Relaxed structures from a DFT study of Si on N's site at the I1 stacking fault on (0001) in AlN (P63mc)

They can include metastable forms and reference structures, such as a clean host or a free molecule. Learned potentials proposed many of the starting structures, and made any amorphous part.

A guest at one site (Al132N131Si, charge -1), relaxed in r2SCAN:
264
Lattice="9.3213 -5.3817 0 0 10.7633 0 -1.5536 0.8969 27.4203" pbc="T T T"
N 4.659 -2.69 1.858
N 7.768 -2.691 1.859
N 0 0 1.861
N 3.106 0 1.861
N 6.213 0.001 1.858
N 1.553 2.69 1.861
N 4.66 2.69 1.86
N 7.768 2.691 1.857
N -0.001 5.381 1.858
N 3.107 5.381 1.857
N 6.214 5.382 1.858
N 1.553 8.073 1.86
Al 6.213 -1.794 2.448
Al 7.767 0.897 2.448
Al 6.214 3.588 2.447
Al 1.553 6.278 2.447
Al 4.66 6.279 2.448
Al 7.767 -4.485 2.45
Al 3.107 -1.794 2.451
Al 1.553 0.897 2.453
Al 4.66 0.896 2.451
Al 0 3.588 2.45
Al 3.106 3.588 2.451
Al -0.001 8.97 2.451
N 3.108 -1.794 4.345
N 6.213 -1.793 4.338
N 1.553 0.897 4.348
N 4.66 0.896 4.345
N 7.767 0.897 4.339
N 0 3.588 4.344
N 3.106 3.589 4.344
N 6.215 3.588 4.338
N 1.553 6.278 4.338
N 4.66 6.279 4.339
N 7.767 6.278 4.344
N -0.001 8.97 4.344
Al 4.663 -2.692 4.937
Al 7.765 -2.689 4.934
Al -0.001 0 4.941
Al 3.107 0 4.942
Al 6.216 -0.002 4.937
Al 1.553 2.692 4.941
Al 4.663 2.692 4.934
Al 7.765 2.689 4.937
Al 0 5.385 4.937
Al 3.107 5.385 4.937
Al 6.211 5.38 4.937
Al 1.553 8.07 4.934
N 4.665 -2.694 6.827
N 7.762 -2.688 6.821
N 3.108 -0.001 6.836
N 6.219 -0.003 6.827
N 1.553 2.693 6.836
N 4.665 2.694 6.821
N 7.763 2.688 6.827
N -0.001 5.387 6.826
N 3.107 5.387 6.827
N 6.209 5.379 6.826
N 1.553 8.067 6.821
N -0.002 10.762 6.836
Al 7.757 -4.479 7.418
Al 6.213 -1.793 7.435
Al 1.553 0.897 7.432
Al 4.671 0.902 7.419
Al 7.767 0.897 7.437
Al -0.01 3.594 7.418
Al 3.117 3.594 7.418
Al 6.215 3.588 7.435
Al 1.553 6.277 7.435
Al 4.66 6.279 7.437
Al -0.001 8.958 7.418
Al 3.107 8.958 7.419
N 7.748 -4.474 9.299
N 6.21 -1.792 9.327
N 1.553 0.897 9.334
N 4.68 0.908 9.299
N 7.767 0.897 9.328
N -0.019 3.599 9.299
N 3.126 3.599 9.299
N 6.217 3.59 9.327
N 1.553 6.275 9.327
N 4.66 6.279 9.328
N -0.001 8.947 9.299
N 3.107 8.947 9.299
Al 7.765 -2.69 9.932
Al 3.144 -0.022 9.867
Al 6.216 0.001 9.936
Al 1.553 2.734 9.867
Al 4.662 2.692 9.932
Al 7.767 2.689 9.936
Al -0.002 5.383 9.936
Al 3.108 5.383 9.936
Al 6.212 5.383 9.936
Al 1.553 8.07 9.932
Al 4.66 8.071 9.936
Al -0.038 10.742 9.867
N 3.169 -0.036 11.725
N 1.553 2.763 11.725
N -0.063 10.727 11.725
N 7.769 -2.692 11.83
N 6.218 -0.001 11.827
N 4.659 2.69 11.83
N 7.764 2.688 11.827
N -0.001 5.386 11.827
N 3.108 5.386 11.827
N 6.209 5.38 11.827
N 1.553 8.074 11.83
N 4.664 8.069 11.827
Al 1.553 0.897 12.102
Al 7.773 -4.486 12.441
Al 3.105 -1.789 12.441
Al 6.212 -1.793 12.438
Al 4.655 0.896 12.441
Al 7.767 0.897 12.43
Al 0.003 3.584 12.441
Al 3.103 3.584 12.441
Al 6.216 3.589 12.438
Al 1.553 6.276 12.438
Al 4.66 6.279 12.43
Al 0.001 8.975 12.441
Si 1.553 0.897 14.327
N 7.767 0.897 14.336
N 4.66 6.279 14.336
N 6.191 -1.781 14.355
N 4.782 0.907 14.353
N 6.236 3.601 14.355
N -0.069 3.688 14.353
N 3.176 3.688 14.353
N 1.553 6.253 14.355
N 7.646 6.288 14.353
N -0.053 8.86 14.353
N 3.159 8.86 14.353
Al 4.632 -0.881 14.963
Al 7.716 -0.852 14.959
Al 6.279 1.816 14.959
Al -0.246 1.936 15.04
Al 3.352 1.936 15.04
Al 1.553 4.452 14.963
Al 4.712 4.53 14.959
Al 7.796 4.501 14.963
Al -0.014 7.109 14.959
Al 3.12 7.109 14.959
Al 6.149 7.197 14.959
Al 1.553 9.583 15.04
N 4.653 -0.892 16.874
N 7.748 -0.881 16.869
N -0.089 1.845 16.942
N 3.195 1.845 16.942
N 6.237 1.803 16.869
N 1.553 4.476 16.874
N 4.68 4.5 16.869
N 7.775 4.489 16.874
N -0.004 7.151 16.869
N 3.11 7.151 16.869
N 6.191 7.185 16.869
N 1.553 9.764 16.942
Al 1.553 0.897 17.257
Al 6.207 -1.79 17.454
Al 4.692 0.896 17.481
Al 7.767 0.897 17.467
Al -0.016 3.616 17.481
Al 3.122 3.616 17.481
Al 6.221 3.592 17.454
Al 1.553 6.271 17.454
Al 4.66 6.279 17.467
Al 7.735 6.278 17.481
Al -0.017 8.942 17.481
Al 3.123 8.942 17.481
N 1.553 0.897 19.278
N 6.217 -1.796 19.36
N 4.678 0.888 19.376
N 7.767 0.897 19.367
N -0.001 3.608 19.376
N 3.108 3.608 19.376
N 6.211 3.586 19.36
N 1.553 6.282 19.36
N 4.66 6.279 19.367
N 7.75 6.27 19.376
N -0.017 8.959 19.376
N 3.123 8.959 19.376
Al 6.211 -3.585 19.949
Al 1.553 -0.883 19.892
Al 4.667 -0.901 19.95
Al 7.764 -0.895 19.949
Al 0.012 1.787 19.892
Al 3.095 1.787 19.892
Al 6.217 1.796 19.949
Al 1.553 4.492 19.95
Al 4.664 4.486 19.949
Al 7.761 4.481 19.95
Al 0 7.172 19.949
Al 3.106 7.172 19.949
N 6.211 -3.585 21.847
N 1.553 -0.894 21.815
N 4.663 -0.898 21.847
N 7.764 -0.896 21.847
N 0.002 1.792 21.815
N 3.104 1.792 21.815
N 6.216 1.797 21.847
N 1.553 4.487 21.847
N 4.664 4.486 21.847
N 7.765 4.483 21.847
N 0.001 7.172 21.847
N 3.106 7.172 21.847
Al 7.773 -4.482 22.41
Al 3.102 -1.791 22.41
Al 6.213 -1.793 22.428
Al 1.553 0.897 22.401
Al 4.655 0.9 22.41
Al 7.767 0.897 22.426
Al 0 3.582 22.41
Al 3.107 3.582 22.41
Al 6.215 3.589 22.428
Al 1.553 6.277 22.428
Al 4.66 6.279 22.426
Al 0.005 8.973 22.41
N 7.77 -4.483 24.314
N 3.104 -1.793 24.314
N 6.214 -1.794 24.324
N 1.553 0.897 24.307
N 4.658 0.898 24.314
N 7.767 0.897 24.324
N -0.001 3.585 24.314
N 3.107 3.585 24.314
N 6.214 3.588 24.324
N 1.553 6.278 24.324
N 4.66 6.279 24.324
N 0.002 8.97 24.314
Al 6.216 -3.589 24.901
Al 1.553 -0.895 24.897
Al 4.658 -0.896 24.898
Al 7.769 -0.898 24.901
Al 0.001 1.793 24.897
Al 3.105 1.793 24.897
Al 6.212 1.793 24.901
Al 1.553 4.482 24.898
Al 4.658 4.483 24.901
Al 7.77 4.486 24.898
Al 0 7.178 24.901
Al 3.107 7.178 24.901
N 6.215 -3.588 26.799
N 1.553 -0.896 26.796
N 4.66 -0.897 26.797
N 7.769 -0.898 26.799
N 0.001 1.793 26.796
N 3.105 1.793 26.796
N 6.213 1.793 26.798
N 1.553 4.483 26.797
N 4.659 4.484 26.799
N 7.768 4.486 26.797
N -0.001 7.177 26.799
N 3.107 7.177 26.798
Al 7.769 -4.485 27.385
Al 3.106 -1.793 27.383
Al 6.214 -1.794 27.383
Al 1.553 0.897 27.385
Al 4.659 0.897 27.383
Al 7.767 0.897 27.383
Al 0 3.587 27.385
Al 3.106 3.587 27.385
Al 6.214 3.588 27.382
Al 1.553 6.278 27.382
Al 4.66 6.279 27.383
Al 0 8.971 27.385

A guest at one site (Al132N131Si, charge -1), relaxed in r2SCAN:
264
Lattice="9.3213 -5.3817 0 0 10.7633 0 -1.5536 0.8969 27.4203" pbc="T T T"
N 6.215 -0.002 1.846
N 7.768 2.69 1.848
N 6.214 5.38 1.846
N 1.554 8.072 1.846
N 4.661 8.071 1.848
N 7.767 -2.691 1.852
N 3.107 -0.003 1.853
N 1.554 2.689 1.856
N 4.662 2.69 1.853
N -0.001 5.381 1.852
N 3.109 5.38 1.852
N 0.001 10.761 1.852
Al 6.212 -1.793 2.446
Al 1.554 0.894 2.449
Al 4.664 0.894 2.442
Al 7.765 0.897 2.446
Al -0.001 3.587 2.449
Al 3.109 3.587 2.449
Al 6.217 3.588 2.446
Al 1.554 6.28 2.442
Al 4.664 6.279 2.446
Al 7.766 6.276 2.442
Al 0.001 8.965 2.446
Al 3.107 8.965 2.446
N 6.209 -1.792 4.334
N 1.554 0.892 4.341
N 4.666 0.893 4.327
N 7.762 0.899 4.334
N -0.003 3.588 4.341
N 3.11 3.588 4.341
N 6.22 3.59 4.335
N 1.554 6.282 4.327
N 4.667 6.28 4.334
N 7.764 6.275 4.327
N 0.001 8.961 4.334
N 3.107 8.961 4.335
Al 4.661 -2.692 4.944
Al 7.757 -2.698 4.925
Al 3.118 -0.008 4.925
Al 6.214 -0.001 4.945
Al 1.554 2.69 4.932
Al 4.672 2.684 4.925
Al 7.768 2.69 4.944
Al 0 5.393 4.925
Al 3.108 5.393 4.925
Al 6.215 5.381 4.944
Al 1.554 8.07 4.944
Al -0.01 10.755 4.925
N 4.661 -2.692 6.834
N 7.748 -2.702 6.805
N 3.126 -0.014 6.805
N 6.214 -0.001 6.837
N 1.554 2.69 6.827
N 4.682 2.68 6.805
N 7.768 2.69 6.834
N -0.001 5.403 6.805
N 3.109 5.403 6.805
N 6.216 5.381 6.837
N 1.554 8.07 6.837
N -0.018 10.749 6.805
Al 7.772 -4.484 7.443
Al 6.212 -1.794 7.442
Al 1.554 0.856 7.367
Al 4.657 0.898 7.443
Al 7.766 0.898 7.442
Al -0.034 3.606 7.366
Al 3.142 3.606 7.366
Al 6.218 3.587 7.442
Al 1.554 6.273 7.443
Al 4.663 6.28 7.442
Al 0 8.965 7.442
Al 3.108 8.965 7.442
N 1.554 0.827 9.217
N -0.059 3.621 9.217
N 3.167 3.621 9.217
N 7.787 -4.475 9.346
N 6.205 -1.786 9.333
N 4.642 0.906 9.346
N 7.756 0.9 9.333
N 6.224 3.595 9.333
N 1.554 6.256 9.346
N 4.673 6.281 9.333
N 0.003 8.955 9.333
N 3.105 8.955 9.333
Al 1.554 2.69 9.624
Al 4.661 -2.692 9.938
Al 7.776 -2.67 9.946
Al 0.024 -0.005 9.946
Al 3.084 -0.005 9.946
Al 6.199 0.008 9.941
Al 4.653 2.712 9.946
Al 7.768 2.69 9.938
Al -0.015 5.362 9.946
Al 3.123 5.362 9.946
Al 6.23 5.389 9.941
Al 1.554 8.053 9.941
N 7.652 -2.658 11.848
N 3.136 -0.118 11.848
N 6.174 0.022 11.843
N 4.777 2.723 11.848
N 7.768 2.69 11.837
N 6.255 5.404 11.843
N -0.087 5.464 11.848
N 3.195 5.464 11.848
N 1.554 8.025 11.843
N 4.661 8.071 11.837
N -0.028 10.645 11.848
Si 1.554 2.69 11.857
Al 7.817 -4.458 12.426
Al 6.148 -1.759 12.442
Al 4.612 0.924 12.426
Al 7.703 0.935 12.442
Al 6.281 3.623 12.442
Al 1.554 6.22 12.426
Al 4.726 6.316 12.442
Al -0.001 8.893 12.442
Al 3.109 8.893 12.442
Al 1.554 0.621 12.574
Al -0.238 3.724 12.574
Al 3.346 3.724 12.574
N 7.785 -4.477 14.353
N 6.189 -1.773 14.368
N 4.645 0.905 14.353
N 7.736 0.907 14.368
N 6.24 3.608 14.368
N 1.554 6.258 14.353
N 4.693 6.288 14.368
N 0.007 8.935 14.368
N 3.101 8.935 14.368
N 1.554 0.806 14.489
N -0.077 3.631 14.49
N 3.185 3.631 14.49
Al 6.235 -3.569 14.958
Al 4.633 -0.891 14.958
Al 7.709 -0.864 15.023
Al 0.01 1.798 14.954
Al 3.098 1.798 14.954
Al 6.194 1.813 14.958
Al 1.554 4.472 14.954
Al 4.72 4.517 15.023
Al 7.796 4.491 14.958
Al -0.007 7.146 14.958
Al 3.115 7.146 14.958
Al 1.554 9.797 15.023
N 6.222 -3.579 16.866
N 4.649 -0.896 16.866
N 7.738 -0.881 16.909
N -0.001 1.792 16.871
N 3.109 1.792 16.871
N 6.207 1.802 16.866
N 1.554 4.485 16.871
N 4.692 4.501 16.909
N 7.781 4.485 16.866
N -0.004 7.163 16.866
N 3.112 7.163 16.866
N 1.554 9.83 16.909
Al 7.775 -4.482 17.448
Al 1.554 0.888 17.431
Al 4.655 0.899 17.448
Al -0.006 3.59 17.431
Al 3.114 3.59 17.431
Al 1.554 6.27 17.448
Al 6.199 -1.791 17.461
Al 7.757 0.907 17.461
Al 6.23 3.59 17.462
Al 4.672 6.289 17.461
Al -0.004 8.953 17.461
Al 3.112 8.953 17.462
N 1.554 0.893 19.343
N -0.002 3.588 19.342
N 3.11 3.588 19.343
N 6.208 -1.796 19.359
N 4.663 0.895 19.351
N 7.766 0.902 19.359
N 6.221 3.585 19.359
N 1.554 6.279 19.351
N 4.663 6.283 19.359
N 7.766 6.276 19.351
N -0.004 8.963 19.359
N 3.112 8.963 19.359
Al 6.217 -3.588 19.938
Al 4.66 -0.897 19.938
Al 7.768 -0.898 19.925
Al 0.003 1.794 19.921
Al 3.105 1.794 19.921
Al 6.213 1.793 19.938
Al 1.554 4.481 19.921
Al 4.661 4.484 19.925
Al 7.77 4.485 19.938
Al 0.001 7.172 19.938
Al 3.107 7.172 19.938
Al 1.554 9.865 19.925
N 6.216 -3.589 21.834
N 4.66 -0.897 21.834
N 7.768 -0.898 21.827
N 0.001 1.793 21.824
N 3.107 1.793 21.824
N 6.213 1.793 21.834
N 1.554 4.483 21.824
N 4.661 4.484 21.827
N 7.769 4.485 21.834
N 0.001 7.173 21.834
N 3.107 7.173 21.834
N 1.554 9.865 21.827
Al 7.771 -4.484 22.413
Al 6.216 -1.794 22.413
Al 1.554 0.896 22.407
Al 4.658 0.897 22.413
Al 7.768 0.894 22.413
Al 0.001 3.586 22.408
Al 3.107 3.586 22.407
Al 6.214 3.588 22.413
Al 1.554 6.274 22.413
Al 4.662 6.276 22.413
Al 0.002 8.968 22.413
Al 3.106 8.968 22.413
N 7.77 -4.485 24.309
N 6.215 -1.795 24.309
N 1.554 0.896 24.306
N 4.66 0.896 24.309
N 7.768 0.895 24.309
N 0.001 3.586 24.306
N 3.107 3.586 24.306
N 6.214 3.587 24.309
N 1.554 6.276 24.309
N 4.662 6.277 24.309
N 0.001 8.968 24.309
N 3.107 8.968 24.309
Al 6.215 -3.589 24.895
Al 1.554 -0.897 24.894
Al 4.661 -0.898 24.894
Al 7.769 -0.899 24.896
Al 0.001 1.793 24.895
Al 3.106 1.793 24.895
Al 6.215 1.793 24.894
Al 1.554 4.482 24.895
Al 4.66 4.483 24.894
Al 7.768 4.484 24.894
Al 0.001 7.173 24.895
Al 3.107 7.174 24.894
N 6.215 -3.589 26.79
N 1.554 -0.897 26.788
N 4.661 -0.899 26.788
N 7.769 -0.899 26.791
N 0.001 1.793 26.79
N 3.107 1.793 26.789
N 6.215 1.793 26.788
N 1.554 4.483 26.79
N 4.66 4.483 26.788
N 7.768 4.484 26.788
N 0 7.174 26.79
N 3.107 7.174 26.788
Al 3.107 -1.795 27.378
Al 6.214 -1.795 27.38
Al 1.554 0.895 27.381
Al 4.661 0.895 27.377
Al 7.768 0.896 27.38
Al 0.001 3.586 27.383
Al 3.108 3.587 27.381
Al 6.215 3.586 27.378
Al 1.555 6.277 27.38
Al 4.661 6.277 27.377
Al 7.769 6.277 27.38
Al 0 8.969 27.377

A guest at one site (Al132N131Si, charge -1), relaxed in r2SCAN:
264
Lattice="9.3213 -5.3817 0 0 10.7633 0 -1.5536 0.8969 27.4203" pbc="T T T"
N 7.769 -2.693 1.878
N 0.001 0 1.877
N 3.106 -0.001 1.876
N 6.213 -0.001 1.879
N 1.553 2.688 1.877
N 4.659 2.689 1.877
N 7.769 2.69 1.879
N -0.001 5.379 1.879
N 3.107 5.379 1.879
N 6.215 5.381 1.879
N 1.553 8.072 1.877
N 4.659 8.072 1.879
Al 7.768 -4.486 2.466
Al 3.106 -1.794 2.464
Al 6.214 -1.795 2.463
Al 1.553 0.896 2.466
Al 4.659 0.896 2.464
Al 7.768 0.896 2.464
Al 0 3.586 2.466
Al 3.106 3.585 2.464
Al 6.214 3.586 2.463
Al 1.553 6.278 2.463
Al 4.66 6.277 2.464
Al 0 8.969 2.464
N 3.107 -1.795 4.358
N 6.214 -1.795 4.358
N 1.554 0.895 4.361
N 4.66 0.895 4.358
N 7.768 0.896 4.359
N 0 3.587 4.361
N 3.106 3.586 4.359
N 6.213 3.586 4.358
N 1.553 6.278 4.358
N 4.66 6.277 4.359
N 7.768 6.277 4.361
N 0 8.969 4.359
Al 6.214 -0.001 4.948
Al 4.66 2.689 4.949
Al 7.767 2.69 4.948
Al 3.106 5.38 4.948
Al 1.553 8.072 4.949
Al 4.66 8.071 4.948
Al 7.767 -2.692 4.951
Al 3.108 -0.002 4.951
Al 1.554 2.69 4.951
Al 0 5.382 4.951
Al 6.213 5.38 4.951
Al 0 10.761 4.951
N 7.766 -2.692 6.844
N 3.109 -0.003 6.844
N 6.214 -0.001 6.839
N 1.554 2.69 6.844
N 4.66 2.689 6.84
N 7.767 2.69 6.839
N 0 5.383 6.844
N 3.106 5.38 6.839
N 6.211 5.379 6.844
N 1.554 8.072 6.84
N 4.66 8.071 6.839
N 0 10.761 6.844
Al 6.211 -1.793 7.437
Al 1.555 0.894 7.435
Al 4.664 0.897 7.438
Al 7.765 0.898 7.437
Al 0 3.589 7.435
Al 3.11 3.588 7.437
Al 6.213 3.583 7.438
Al 1.556 6.28 7.438
Al 4.657 6.278 7.437
Al 7.765 6.276 7.435
Al 0 8.964 7.437
Al 3.108 8.964 7.438
N 6.209 -1.792 9.326
N 1.558 0.893 9.324
N 4.668 0.897 9.327
N 7.762 0.901 9.326
N 0 3.592 9.324
N 3.112 3.59 9.326
N 6.212 3.579 9.327
N 1.558 6.283 9.327
N 4.653 6.279 9.326
N 7.762 6.274 9.324
N 0 8.962 9.326
N 3.109 8.961 9.327
Al 7.763 -2.69 9.913
Al 3.12 -0.009 9.913
Al 6.217 -0.001 9.938
Al 1.558 2.692 9.913
Al 4.659 2.687 9.938
Al 7.766 2.692 9.938
Al 0 5.395 9.913
Al 3.104 5.38 9.938
Al 6.201 5.373 9.913
Al 1.554 8.074 9.938
Al 4.662 8.069 9.938
Al 0 10.757 9.913
N 7.765 -2.691 11.794
N 3.135 -0.018 11.791
N 6.224 -0.005 11.832
N 1.555 2.691 11.794
N 4.653 2.683 11.832
N 7.765 2.7 11.832
N 0 5.413 11.791
N 3.097 5.377 11.832
N 6.185 5.364 11.791
N 1.555 8.081 11.832
N 4.668 8.064 11.832
N 0 10.76 11.794
Al 3.117 -1.795 12.435
Al 6.225 -1.802 12.44
Al 1.581 0.879 12.355
Al 4.665 0.887 12.435
Al 7.773 0.904 12.435
Al 0 3.619 12.355
Al 3.095 3.58 12.44
Al 6.204 3.587 12.435
Al 1.548 6.286 12.435
Al 4.655 6.268 12.435
Al 7.739 6.261 12.355
Al 0 8.981 12.44
N 1.605 0.866 14.219
N 0 3.647 14.219
N 7.715 6.247 14.219
N 3.123 -1.796 14.337
N 4.669 0.882 14.337
N 7.774 0.91 14.337
N 6.198 3.585 14.337
N 1.546 6.292 14.337
N 4.651 6.264 14.337
N 6.232 -1.806 14.353
N 3.088 3.576 14.353
N 0 8.99 14.353
Al 0 1.793 14.67
Al 6.214 1.793 14.949
Al 3.107 7.174 14.949
Al 1.567 -0.881 14.956
Al 4.678 -0.908 14.963
Al 7.789 -0.895 14.956
Al 3.099 1.772 14.956
Al 1.531 4.487 14.956
Al 4.643 4.473 14.963
Al 7.753 4.501 14.956
Al 0 7.195 14.963
Al 6.222 7.153 14.956
N 6.214 1.793 16.844
N 3.107 7.174 16.844
N 4.696 -0.919 16.867
N 7.733 -0.782 16.859
Si -0.001 1.793 16.889
N 3.224 1.765 16.859
N 7.684 4.396 16.859
N 4.624 4.463 16.867
N 1.588 4.599 16.859
N 6.096 7.146 16.859
N 0 7.216 16.867
N 1.636 9.778 16.859
Al 6.261 -1.822 17.451
Al 4.728 0.867 17.458
Al 7.758 0.969 17.458
Al 6.155 3.542 17.458
Al 3.06 3.56 17.451
Al 4.592 6.248 17.458
Al 1.562 6.351 17.458
Al 3.166 8.924 17.458
Al -0.001 9.023 17.451
Al 1.802 0.752 17.569
Al 0 3.875 17.569
Al 7.518 6.133 17.569
N 6.226 -1.802 19.369
N 4.684 0.886 19.37
N 7.764 0.921 19.37
N 3.095 3.58 19.369
N 6.193 3.571 19.369
N 1.557 6.303 19.369
N 4.636 6.268 19.37
N 0 8.982 19.369
N 3.127 8.952 19.37
N 1.645 0.843 19.463
N 0 3.693 19.463
N 7.675 6.224 19.463
Al -0.001 1.793 19.773
Al 4.67 -0.904 19.952
Al 7.748 -0.868 19.989
Al 3.143 1.795 19.989
Al 6.214 1.793 19.967
Al 1.573 4.514 19.989
Al 4.65 4.478 19.952
Al 7.751 4.451 19.989
Al 0 7.186 19.952
Al 3.107 7.174 19.967
Al 6.178 7.176 19.989
Al 1.57 9.833 19.989
N 0 1.793 21.786
N 4.658 -0.897 21.859
N 7.749 -0.886 21.882
N 3.127 1.803 21.882
N 6.214 1.793 21.868
N 1.572 4.496 21.882
N 4.663 4.485 21.859
N 7.766 4.461 21.882
N 0 7.171 21.859
N 3.107 7.174 21.868
N 6.194 7.185 21.882
N 1.554 9.843 21.882
Al 7.778 -4.48 22.395
Al 1.542 0.902 22.395
Al 0 3.574 22.395
Al 3.112 -1.797 22.452
Al 6.206 -1.791 22.455
Al 4.665 0.893 22.452
Al 7.768 0.901 22.452
Al 3.114 3.591 22.455
Al 6.209 3.584 22.452
Al 1.553 6.283 22.452
Al 4.656 6.274 22.452
Al 0 8.959 22.455
N 7.77 -4.485 24.317
N 3.111 -1.796 24.349
N 1.551 0.897 24.317
N 4.663 0.892 24.349
N 7.769 0.9 24.349
N 0 3.584 24.317
N 6.209 3.586 24.349
N 1.552 6.282 24.349
N 4.657 6.274 24.349
N 6.211 -1.794 24.351
N 3.109 3.588 24.351
N 0 8.965 24.351
Al 1.554 -0.892 24.912
Al 4.661 -0.899 24.931
Al 7.773 -0.901 24.912
Al 0 1.793 24.902
Al 3.102 1.789 24.912
Al 6.214 1.793 24.929
Al 1.548 4.481 24.912
Al 4.659 4.483 24.931
Al 7.767 4.489 24.912
Al 0 7.176 24.931
Al 3.107 7.174 24.929
Al 6.219 7.171 24.912
N 1.554 -0.896 26.815
N 4.661 -0.898 26.827
N 7.77 -0.899 26.815
N 0 1.793 26.808
N 3.105 1.791 26.815
N 6.214 1.793 26.825
N 1.551 4.483 26.815
N 4.66 4.483 26.827
N 7.767 4.486 26.815
N 0 7.175 26.827
N 3.107 7.174 26.825
N 6.216 7.173 26.815
Al 6.217 -1.797 27.4
Al -1.552 0.897 27.399
Al 1.551 0.897 27.398
Al 4.658 0.897 27.403
Al 7.768 0.893 27.403
Al -0.001 3.584 27.399
Al 3.104 3.585 27.399
Al 6.216 3.588 27.403
Al 1.553 6.275 27.403
Al 4.662 6.278 27.403
Al 0 8.971 27.399
Al 3.105 8.969 27.403
